Relaxed structures from a DFT study of NH3 adsorbed on Pt(111), with a quarter layer of O in fcc hollows (2×2)

They can include metastable forms and reference structures, such as a clean host or a free molecule. Learned potentials proposed many of the starting structures, and made any amorphous part.

A slab (H3NO4Pt64), relaxed in r2SCAN+rVV10 with the first 32 atoms held:
72
Lattice="11.1024 0 0 -5.5512 9.615 0 0 0 25" pbc="T T F"
Pt 0 1.603 5
Pt 2.776 1.603 5
Pt 5.551 1.603 5
Pt 8.327 1.603 5
Pt -1.388 4.006 5
Pt 1.388 4.006 5
Pt 4.163 4.006 5
Pt 6.939 4.006 5
Pt -2.776 6.41 5
Pt 0 6.41 5
Pt 2.776 6.41 5
Pt 5.551 6.41 5
Pt -4.163 8.814 5
Pt -1.388 8.814 5
Pt 1.388 8.814 5
Pt 4.163 8.814 5
Pt 1.388 0.801 7.266
Pt 4.163 0.801 7.266
Pt 6.939 0.801 7.266
Pt 9.715 0.801 7.266
Pt 0 3.205 7.266
Pt 2.776 3.205 7.266
Pt 5.551 3.205 7.266
Pt 8.327 3.205 7.266
Pt -1.388 5.609 7.266
Pt 1.388 5.609 7.266
Pt 4.163 5.609 7.266
Pt 6.939 5.609 7.266
Pt -2.776 8.012 7.266
Pt 0 8.012 7.266
Pt 2.776 8.012 7.266
Pt 5.551 8.012 7.266
Pt -1.348 2.375 9.491
Pt 4.198 2.376 9.492
Pt -2.744 4.789 9.506
Pt 0.045 4.788 9.491
Pt 2.802 4.79 9.501
Pt 5.59 4.787 9.498
Pt -4.126 7.188 9.498
Pt 1.426 7.202 9.517
Pt -5.523 9.601 9.501
Pt -2.735 9.598 9.492
Pt 0.041 9.591 9.525
Pt 2.802 9.586 9.517
Pt 1.427 2.381 9.634
Pt 6.979 2.388 9.621
Pt -1.354 7.184 9.622
Pt 4.209 7.185 9.621
Pt -1.329 3.972 11.734
Pt 4.216 3.973 11.736
Pt -4.109 8.785 11.736
Pt 5.64 1.623 11.846
Pt 8.339 1.621 11.83
Pt -0.009 6.39 11.831
Pt 2.884 6.393 11.845
Pt 5.561 6.404 11.849
Pt -1.361 8.726 11.846
Pt 4.232 8.728 11.845
Pt 1.441 8.783 11.826
Pt 0.1 1.604 11.874
Pt 2.778 1.601 11.858
Pt 1.436 3.919 11.874
Pt 6.987 3.929 11.866
Pt -2.685 6.407 11.866
O 4.229 0.763 13.015
O 9.754 0.764 13.014
O 1.44 5.593 13.015
O 6.99 5.579 13.018
N 1.44 8.784 13.949
H 1.449 7.826 14.29
H 0.606 9.255 14.288
H 2.265 9.27 14.29

A slab (H3NO4Pt64), relaxed in rev-vdW-DF2 with the first 32 atoms held:
72
Lattice="11.1835 0 0 -5.5917 9.6852 0 0 0 25.1825" pbc="T T F"
Pt 0 1.615 5.036
Pt 2.796 1.615 5.036
Pt 5.591 1.615 5.036
Pt 8.388 1.615 5.036
Pt -1.398 4.035 5.036
Pt 1.398 4.035 5.036
Pt 4.193 4.035 5.036
Pt 6.99 4.035 5.036
Pt -2.796 6.457 5.036
Pt 0 6.457 5.036
Pt 2.796 6.457 5.036
Pt 5.592 6.457 5.036
Pt -4.193 8.878 5.036
Pt -1.398 8.878 5.036
Pt 1.398 8.878 5.036
Pt 4.193 8.878 5.036
Pt 1.398 0.807 7.319
Pt 4.193 0.807 7.319
Pt 6.99 0.807 7.319
Pt 9.786 0.807 7.319
Pt 0 3.228 7.319
Pt 2.796 3.228 7.319
Pt 5.592 3.228 7.319
Pt 8.388 3.228 7.319
Pt -1.398 5.65 7.319
Pt 1.398 5.65 7.319
Pt 4.193 5.65 7.319
Pt 6.99 5.65 7.319
Pt -2.796 8.07 7.319
Pt 0 8.07 7.319
Pt 2.796 8.07 7.319
Pt 5.592 8.07 7.319
Pt -1.371 2.398 9.559
Pt 4.226 2.396 9.558
Pt -2.777 4.829 9.568
Pt 0.032 4.826 9.565
Pt 2.82 4.829 9.573
Pt 5.63 4.826 9.558
Pt 1.428 7.244 9.565
Pt -4.163 7.259 9.584
Pt -5.557 9.665 9.592
Pt -2.777 9.661 9.584
Pt 0.021 9.675 9.568
Pt 2.83 9.673 9.559
Pt 1.43 2.41 9.688
Pt 7.021 2.403 9.702
Pt -1.361 7.242 9.688
Pt 4.22 7.242 9.689
Pt -1.356 4.009 11.816
Pt 4.242 4.007 11.813
Pt 1.443 8.855 11.815
Pt 0.078 1.639 11.923
Pt 2.8 1.637 11.91
Pt 8.382 1.617 11.939
Pt 1.436 3.965 11.946
Pt -2.699 6.445 11.924
Pt 5.573 6.441 11.909
Pt 0.001 6.456 11.931
Pt 2.877 6.458 11.946
Pt -1.338 8.799 11.923
Pt 4.212 8.798 11.924
Pt -4.149 8.852 11.909
Pt 5.681 1.621 11.955
Pt 7.029 3.955 11.955
O 4.224 0.774 13.11
O 9.845 0.773 13.11
O 1.44 5.625 13.113
O 7.032 5.641 13.11
N -4.156 8.853 14.051
H -4.164 7.887 14.396
H -4.99 9.342 14.393
H -3.317 9.33 14.398

A slab (H3NO4Pt64), relaxed in vdW-DF2 with the first 32 atoms held:
72
Lattice="11.6431 0 0 -5.8215 10.0832 0 0 0 26.2175" pbc="T T F"
Pt 0 1.681 5.243
Pt 2.911 1.681 5.243
Pt 5.821 1.681 5.243
Pt 8.732 1.681 5.243
Pt -1.456 4.201 5.243
Pt 1.456 4.201 5.243
Pt 4.366 4.201 5.243
Pt 7.277 4.201 5.243
Pt -2.911 6.722 5.243
Pt 0 6.722 5.243
Pt 2.911 6.722 5.243
Pt 5.821 6.722 5.243
Pt -4.366 9.243 5.243
Pt -1.456 9.243 5.243
Pt 1.456 9.243 5.243
Pt 4.366 9.243 5.243
Pt 1.456 0.84 7.62
Pt 4.366 0.84 7.62
Pt 7.277 0.84 7.62
Pt 10.188 0.84 7.62
Pt 0 3.361 7.62
Pt 2.911 3.361 7.62
Pt 5.821 3.361 7.62
Pt 8.732 3.361 7.62
Pt -1.456 5.882 7.62
Pt 1.456 5.882 7.62
Pt 4.366 5.882 7.62
Pt 7.277 5.882 7.62
Pt -2.911 8.402 7.62
Pt 0 8.402 7.62
Pt 2.911 8.402 7.62
Pt 5.821 8.402 7.62
Pt 4.408 2.485 9.948
Pt 5.873 5.023 9.948
Pt -1.423 2.486 9.951
Pt -2.891 5.026 9.962
Pt 0.039 5.021 9.956
Pt 2.941 5.024 9.966
Pt 1.493 7.538 9.956
Pt -4.328 7.558 9.982
Pt -5.778 10.058 9.991
Pt -2.888 10.052 9.982
Pt 0.023 10.074 9.962
Pt 2.956 10.072 9.951
Pt 1.498 2.506 10.076
Pt 7.319 2.496 10.097
Pt -1.404 7.533 10.079
Pt 4.399 7.532 10.077
Pt -1.4 4.159 12.293
Pt 4.437 4.161 12.289
Pt 1.518 9.216 12.293
Pt 0.126 1.72 12.439
Pt 2.9 1.72 12.425
Pt -2.758 6.712 12.444
Pt 5.782 6.712 12.425
Pt -1.371 9.115 12.444
Pt 4.394 9.115 12.439
Pt -4.297 9.203 12.397
Pt 5.961 1.7 12.495
Pt 8.705 1.696 12.484
Pt 1.51 4.088 12.469
Pt 7.33 4.07 12.495
Pt -0.012 6.728 12.455
Pt 3.036 6.732 12.469
O 4.409 0.797 13.541
O 10.267 0.794 13.542
O 7.335 5.866 13.541
O 1.516 5.847 13.556
N -4.313 9.212 14.639
H -4.311 8.254 14.987
H -5.149 9.688 14.974
H -3.488 9.698 14.988

A slab (H3NO4Pt64), relaxed in RPBE with the first 32 atoms held:
72
Lattice="11.2922 0 0 -5.6461 9.7794 0 0 0 25.4275" pbc="T T F"
Pt 0 1.63 5.085
Pt 2.824 1.63 5.085
Pt 5.646 1.63 5.085
Pt 8.469 1.63 5.085
Pt -1.412 4.074 5.085
Pt 1.412 4.074 5.085
Pt 4.234 4.074 5.085
Pt 7.058 4.074 5.085
Pt -2.824 6.52 5.085
Pt 0 6.52 5.085
Pt 2.823 6.52 5.085
Pt 5.646 6.52 5.085
Pt -4.234 8.965 5.085
Pt -1.412 8.965 5.085
Pt 1.412 8.965 5.085
Pt 4.234 8.965 5.085
Pt 1.412 0.815 7.39
Pt 4.234 0.815 7.39
Pt 7.058 0.815 7.39
Pt 9.881 0.815 7.39
Pt 0 3.26 7.39
Pt 2.823 3.26 7.39
Pt 5.646 3.26 7.39
Pt 8.469 3.26 7.39
Pt -1.412 5.705 7.39
Pt 1.412 5.705 7.39
Pt 4.234 5.705 7.39
Pt 7.058 5.705 7.39
Pt -2.824 8.149 7.39
Pt 0 8.149 7.39
Pt 2.823 8.149 7.39
Pt 5.646 8.149 7.39
Pt -1.382 2.42 9.647
Pt 4.266 2.418 9.646
Pt 5.685 4.876 9.646
Pt 2.859 9.766 9.647
Pt -2.804 4.878 9.656
Pt 0.033 4.873 9.654
Pt 2.846 4.876 9.662
Pt -4.204 7.333 9.681
Pt 1.442 7.314 9.654
Pt -5.607 9.757 9.688
Pt -2.807 9.753 9.681
Pt 0.02 9.769 9.655
Pt 1.444 2.432 9.79
Pt 7.09 2.426 9.798
Pt -1.374 7.313 9.789
Pt 4.262 7.312 9.79
Pt -1.368 4.047 11.92
Pt 4.284 4.046 11.918
Pt 1.457 8.94 11.921
Pt 0.078 1.655 12.043
Pt 2.829 1.654 12.03
Pt -2.724 6.505 12.043
Pt 5.628 6.502 12.031
Pt -1.349 8.886 12.043
Pt 4.252 8.884 12.043
Pt 5.739 1.638 12.069
Pt 8.462 1.634 12.054
Pt 1.451 4.002 12.066
Pt 7.097 3.99 12.069
Pt 0.001 6.519 12.051
Pt 2.906 6.522 12.066
Pt -4.187 8.937 12.051
O 4.274 0.785 13.232
O 9.934 0.784 13.232
O 1.456 5.679 13.238
O 7.103 5.685 13.232
N -4.188 8.937 14.236
H -4.183 7.977 14.586
H -5.022 9.414 14.584
H -3.358 9.421 14.586
